Relaxed point defects in BeGeAsP (Cc)

Each is one defect in a periodic cell, named by the atoms that it adds and removes. Nearby atoms may have rearranged, and its site needn't be the most stable one. Unless it was free, the lattice is the bulk crystal's, which may come from another functional.

Ni in place of one Ge atom (As12Be12Ge11NiP12, charge +2, atomic moments summing to 1.4 μB), relaxed in r2SCAN:
48
Lattice="3.7375 -7.4854 -5.3055 3.7471 -7.4854 5.305 -7.4846 -7.4854 0.0005" pbc="T T T"
P -3.637 -12.25 -3.958
As -0.07 -12.032 -3.994
P 0.153 -8.523 -3.987
As 3.692 -8.322 -3.992
Ge 1.943 -12.109 -2.652
Be 1.85 -8.494 -2.668
Ge -1.781 -8.39 -2.657
Ni 2.051 -4.612 -2.659
Ge -1.787 -15.852 -2.649
Be -1.933 -12.246 -2.646
P -5.423 -10.31 -1.365
As 1.805 -6.559 -1.423
As -1.912 -17.901 -1.346
As 1.823 -14.146 -1.343
P -1.725 -13.936 -1.317
As -1.909 -10.419 -1.332
P 2.047 -10.199 -1.292
P -1.724 -6.462 -1.335
Be -0.056 -21.459 0.025
Ge 0.09 -17.817 0.004
Be 3.738 -17.712 -0.015
Ge 3.822 -14.063 0.012
Ge -3.693 -14.049 -0.014
Be -0.019 -13.969 -0.002
Ge 0.092 -10.335 0.013
Be -3.763 -10.203 0.009
Be 3.754 -10.227 0.029
Ge -3.657 -6.581 0.015
Be -0.04 -6.472 -0.018
Ge 0.121 -2.869 -0.029
As -0.05 -15.79 1.327
P 0.185 -12.271 1.318
As -3.784 -12.033 1.329
P -3.581 -8.51 1.326
P 3.891 -8.507 1.32
As -0.035 -8.306 1.306
P 0.157 -4.782 1.31
As 3.872 -12.097 1.412
Be -1.875 -16.018 2.638
Be 1.869 -12.239 2.652
Ge -1.768 -12.125 2.656
Be -1.885 -8.474 2.651
Ge 1.963 -8.379 2.653
Be 1.837 -4.765 2.658
As -1.925 -14.153 3.993
As 1.848 -10.417 3.952
P -1.698 -10.198 3.973
P 2.028 -6.46 3.978

Ni in place of one Ge atom (As12Be12Ge11NiP12, charge +4), relaxed in r2SCAN:
48
Lattice="3.7375 -7.4854 -5.3055 3.7471 -7.4854 5.305 -7.4846 -7.4854 0.0005" pbc="T T T"
P -3.627 -12.271 -3.999
As -0.058 -12.03 -3.995
P 0.161 -8.526 -3.967
As 3.689 -8.3 -3.979
Be 1.854 -8.523 -2.662
Ge -1.793 -15.852 -2.649
Be -1.953 -12.266 -2.648
Ge 1.934 -12.112 -2.633
Ge -1.789 -8.388 -2.648
Ni 2.125 -4.6 -2.647
As -1.89 -17.911 -1.373
P -5.525 -10.283 -1.395
As 1.804 -6.533 -1.426
As 1.862 -14.14 -1.316
P -1.7 -13.934 -1.325
As -1.901 -10.434 -1.343
P 2.067 -10.201 -1.273
P -1.724 -6.465 -1.33
Be -0.054 -21.488 -0.006
Ge 0.089 -17.82 -0.015
Be 3.724 -17.698 -0.006
Ge -3.683 -14.033 -0.026
Be -0.032 -13.98 0.011
Ge 0.08 -10.342 0.021
Be -3.808 -10.213 -0.022
Be 3.767 -10.207 0.041
Ge -3.655 -6.58 0.013
Be -0.056 -6.48 -0.02
Ge 0.065 -2.861 -0.006
Ge 3.869 -14.063 0.05
As -0.046 -15.798 1.324
P 0.208 -12.276 1.309
As -3.769 -12.008 1.32
P -3.593 -8.515 1.309
P 3.885 -8.478 1.303
As -0.043 -8.307 1.312
P 0.159 -4.784 1.307
As 3.931 -12.042 1.467
Be -1.896 -16.005 2.612
Be 1.859 -12.245 2.676
Ge -1.764 -12.131 2.662
Be -1.9 -8.483 2.654
Ge 1.949 -8.392 2.651
Be 1.807 -4.786 2.657
As -1.911 -14.16 3.984
As 1.827 -10.421 3.96
P -1.689 -10.207 3.975
P 2.048 -6.469 3.96

Ni in place of one Ge atom (As12Be12Ge11NiP12, charge -4), relaxed in r2SCAN:
48
Lattice="3.7375 -7.4854 -5.3055 3.7471 -7.4854 5.305 -7.4846 -7.4854 0.0005" pbc="T T T"
As -0.087 -12.022 -3.991
P 0.15 -8.476 -3.987
As 3.652 -8.275 -3.975
P -3.679 -12.283 -3.937
Be -1.932 -12.246 -2.701
Ge 1.98 -12.108 -2.678
Ge -1.784 -8.358 -2.665
Ni 2.046 -4.552 -2.687
Ge -1.798 -15.854 -2.645
Be 1.859 -8.431 -2.607
As 1.787 -6.504 -1.468
As 1.815 -14.144 -1.372
As -1.954 -10.4 -1.351
P -5.426 -10.295 -1.394
As -1.917 -17.878 -1.313
P -1.758 -13.927 -1.31
P 5.753 -13.926 -1.299
P 2.031 -10.172 -1.342
P -1.718 -6.432 -1.318
Ge -3.769 -14.103 -0.056
Be 0.036 -21.418 0.009
Ge 0.145 -17.912 0.032
Be 3.751 -17.682 -0.022
Be -0.002 -13.987 -0.023
Ge 0.098 -10.329 -0.026
Be 3.717 -10.271 0.043
Be -3.805 -10.207 -0.013
Ge -3.663 -6.571 -0.014
Be 0.064 -6.486 -0.044
Ge 0.222 -2.797 -0.038
Ge 3.813 -13.951 0.067
As -0.062 -15.821 1.293
P 0.168 -12.256 1.314
As -3.815 -12.054 1.297
P -3.6 -8.494 1.325
P 3.906 -8.53 1.342
As -0.052 -8.3 1.298
P 0.17 -4.757 1.305
As 3.816 -12 1.449
Be 1.914 -12.212 2.615
Ge -1.773 -12.107 2.632
Be -1.861 -8.475 2.618
Be -1.845 -16.056 2.672
Ge 1.981 -8.371 2.664
Be 1.884 -4.741 2.654
As -1.913 -14.167 3.918
P -1.7 -10.155 3.939
As 1.851 -10.387 3.993

Ni in place of one Ge atom (As12Be12Ge11NiP12, charge -3, atomic moments summing to 0.8 μB), loosely relaxed in r2SCAN:
48
Lattice="3.7375 -7.4854 -5.3055 3.7471 -7.4854 5.305 -7.4846 -7.4854 0.0005" pbc="T T T"
As -0.057 -12.043 -3.987
P 0.149 -8.5 -3.986
As 3.665 -8.313 -3.971
P -3.647 -12.306 -3.905
Be -1.891 -12.259 -2.693
Ge 1.996 -12.129 -2.679
Ge -1.776 -8.379 -2.659
Ni 2.008 -4.571 -2.69
Ge -1.786 -15.873 -2.644
Be 1.868 -8.481 -2.616
As 1.809 -6.555 -1.496
As 1.824 -14.158 -1.368
P -5.431 -10.278 -1.386
As -1.913 -17.897 -1.307
P -1.739 -13.948 -1.313
P 5.76 -13.936 -1.297
As -1.937 -10.412 -1.347
P 2.038 -10.207 -1.329
P -1.722 -6.449 -1.323
Ge -3.742 -14.103 -0.062
Be 0.061 -6.488 -0.06
Ge 0.192 -2.813 -0.053
Be 0.034 -21.44 0.027
Be 3.75 -17.705 -0.015
Be 0.007 -13.996 -0.02
Ge 0.103 -10.34 -0.019
Be -3.789 -10.215 -0.017
Ge -3.656 -6.588 -0.009
Ge 0.13 -17.914 0.054
Ge 3.821 -13.988 0.054
Be 3.732 -10.281 0.05
As -0.052 -15.821 1.303
P 0.151 -12.264 1.318
As -3.818 -12.064 1.294
P -3.59 -8.509 1.329
P 3.905 -8.521 1.331
As -0.038 -8.308 1.302
P 0.178 -4.766 1.291
As 3.773 -12.043 1.448
Be 1.881 -12.226 2.619
Ge -1.787 -12.127 2.63
Be -1.86 -8.494 2.631
Be -1.847 -16.025 2.673
Ge 1.985 -8.373 2.661
Be 1.885 -4.754 2.654
As -1.915 -14.164 3.936
As 1.839 -10.398 3.975
P -1.718 -10.196 3.961

Ni in place of one Ge atom (As12Be12Ge11NiP12, charge -1, atomic moments summing to 2.2 μB), relaxed in r2SCAN:
48
Lattice="3.7375 -7.4854 -5.3055 3.7471 -7.4854 5.305 -7.4846 -7.4854 0.0005" pbc="T T T"
P -3.638 -12.253 -3.963
As -0.065 -12.052 -3.987
P 0.147 -8.51 -3.982
As 3.673 -8.315 -3.984
Ge -1.784 -15.862 -2.651
Be -1.904 -12.249 -2.67
Ge 1.968 -12.119 -2.656
Ge -1.779 -8.382 -2.655
Ni 2.045 -4.625 -2.653
Be 1.863 -8.487 -2.636
P -5.469 -10.275 -1.38
As 1.808 -6.59 -1.407
As -1.932 -17.889 -1.335
As 1.825 -14.143 -1.337
P -1.735 -13.941 -1.315
As -1.93 -10.408 -1.34
P 2.029 -10.204 -1.305
P -1.719 -6.453 -1.326
Be -0.003 -21.451 0.014
Ge 0.094 -17.848 0.009
Be 3.743 -17.714 -0.006
Ge -3.697 -14.078 -0.025
Be 0.003 -13.98 -0.006
Ge 3.835 -14.026 0.039
Ge 0.096 -10.334 -0.001
Be 3.749 -10.254 0.035
Be -3.773 -10.226 -0.018
Ge -3.649 -6.587 -0.005
Be 0.015 -6.488 -0.019
Ge 0.134 -2.847 -0.029
As -0.058 -15.806 1.316
P 0.162 -12.261 1.325
As -3.801 -12.052 1.314
P -3.594 -8.512 1.322
P 3.893 -8.51 1.326
As -0.05 -8.31 1.318
P 0.155 -4.77 1.317
As 3.802 -12.046 1.421
Be 1.895 -12.229 2.638
Ge -1.774 -12.125 2.646
Be -1.869 -8.482 2.649
Be -1.864 -16.008 2.654
Ge 1.973 -8.377 2.658
Be 1.881 -4.756 2.651
As -1.925 -14.154 3.966
As 1.829 -10.404 3.971
P -1.717 -10.198 3.974
P 2.016 -6.455 3.995

Ni in place of one Ge atom (As12Be12Ge11NiP12, charge +1, atomic moments summing to 0.7 μB), relaxed in r2SCAN:
48
Lattice="3.7375 -7.4854 -5.3055 3.7471 -7.4854 5.305 -7.4846 -7.4854 0.0005" pbc="T T T"
As -0.077 -12.043 -3.982
P 0.137 -8.523 -3.977
As 3.68 -8.325 -3.985
P -3.653 -12.226 -3.926
Be 1.845 -8.501 -2.655
Ge -1.794 -15.864 -2.64
Be -1.925 -12.242 -2.638
Ge 1.949 -12.113 -2.639
Ge -1.788 -8.393 -2.641
Ni 2.031 -4.639 -2.639
P -5.427 -10.316 -1.378
As 1.782 -6.59 -1.41
As -1.939 -17.895 -1.324
As 1.795 -14.146 -1.323
P -1.743 -13.947 -1.309
P 5.738 -13.934 -1.303
As -1.924 -10.414 -1.323
P 2.037 -10.209 -1.271
P -1.735 -6.458 -1.323
Be -0.069 -21.449 0.049
Ge 0.069 -17.806 0.016
Be 3.722 -17.718 -0.001
Ge 3.813 -14.061 0.025
Ge -3.695 -14.045 -0.009
Be -0.021 -13.958 0.006
Ge 0.09 -10.336 0.014
Be -3.757 -10.226 0.005
Be 3.766 -10.235 0.048
Ge -3.671 -6.589 0.023
Be -0.044 -6.466 -0.003
Ge 0.121 -2.876 -0.03
As -0.061 -15.783 1.341
P 0.153 -12.262 1.343
As -3.82 -12.043 1.338
P -3.6 -8.519 1.331
P 3.875 -8.507 1.334
As -0.049 -8.313 1.319
P 0.142 -4.778 1.329
As 3.831 -12.102 1.447
Be -1.881 -16.006 2.649
Be 1.862 -12.237 2.659
Ge -1.794 -12.125 2.659
Be -1.897 -8.464 2.66
Ge 1.957 -8.364 2.669
Be 1.858 -4.753 2.665
As -1.949 -14.145 4.011
As 1.833 -10.41 3.965
P -1.719 -10.196 3.983

Ni in place of one Ge atom (As12Be12Ge11NiP12, charge +3, atomic moments summing to 0.7 μB), relaxed in r2SCAN:
48
Lattice="3.7375 -7.4854 -5.3055 3.7471 -7.4854 5.305 -7.4846 -7.4854 0.0005" pbc="T T T"
P -3.632 -12.242 -3.973
As -0.055 -12.039 -3.996
P 0.158 -8.531 -3.971
As 3.686 -8.309 -3.981
Ge -1.79 -15.854 -2.654
Be 1.86 -8.532 -2.659
Be -1.931 -12.255 -2.65
Ge 1.952 -12.109 -2.639
Ge -1.784 -8.392 -2.649
Ni 2.104 -4.632 -2.634
As -1.901 -17.901 -1.358
P -5.5 -10.282 -1.421
As 1.787 -6.584 -1.434
As 1.839 -14.145 -1.322
P -1.71 -13.937 -1.328
As -1.906 -10.427 -1.339
P 2.069 -10.217 -1.261
P -1.722 -6.466 -1.331
Be -0.055 -21.47 0.011
Ge 0.089 -17.805 -0.008
Be 3.725 -17.706 -0.01
Ge 3.858 -14.066 0.04
Ge -3.684 -14.036 -0.033
Be -0.023 -13.964 0.004
Ge 0.089 -10.341 0.015
Be -3.79 -10.226 -0.034
Be 3.789 -10.215 0.046
Ge -3.657 -6.585 0.008
Be -0.05 -6.476 -0.014
Ge 0.089 -2.864 -0.023
As -0.042 -15.788 1.323
P 0.194 -12.272 1.322
As -3.787 -12.025 1.317
P -3.599 -8.523 1.305
P 3.883 -8.484 1.307
As -0.043 -8.312 1.311
P 0.16 -4.784 1.309
As 3.904 -12.063 1.476
Be -1.887 -15.979 2.614
Be -1.9 -8.476 2.65
Be 1.863 -12.243 2.676
Ge -1.771 -12.125 2.652
Ge 1.952 -8.378 2.651
Be 1.83 -4.766 2.655
As -1.926 -14.147 3.994
As 1.833 -10.415 3.959
P -1.695 -10.2 3.968
P 2.036 -6.458 3.974
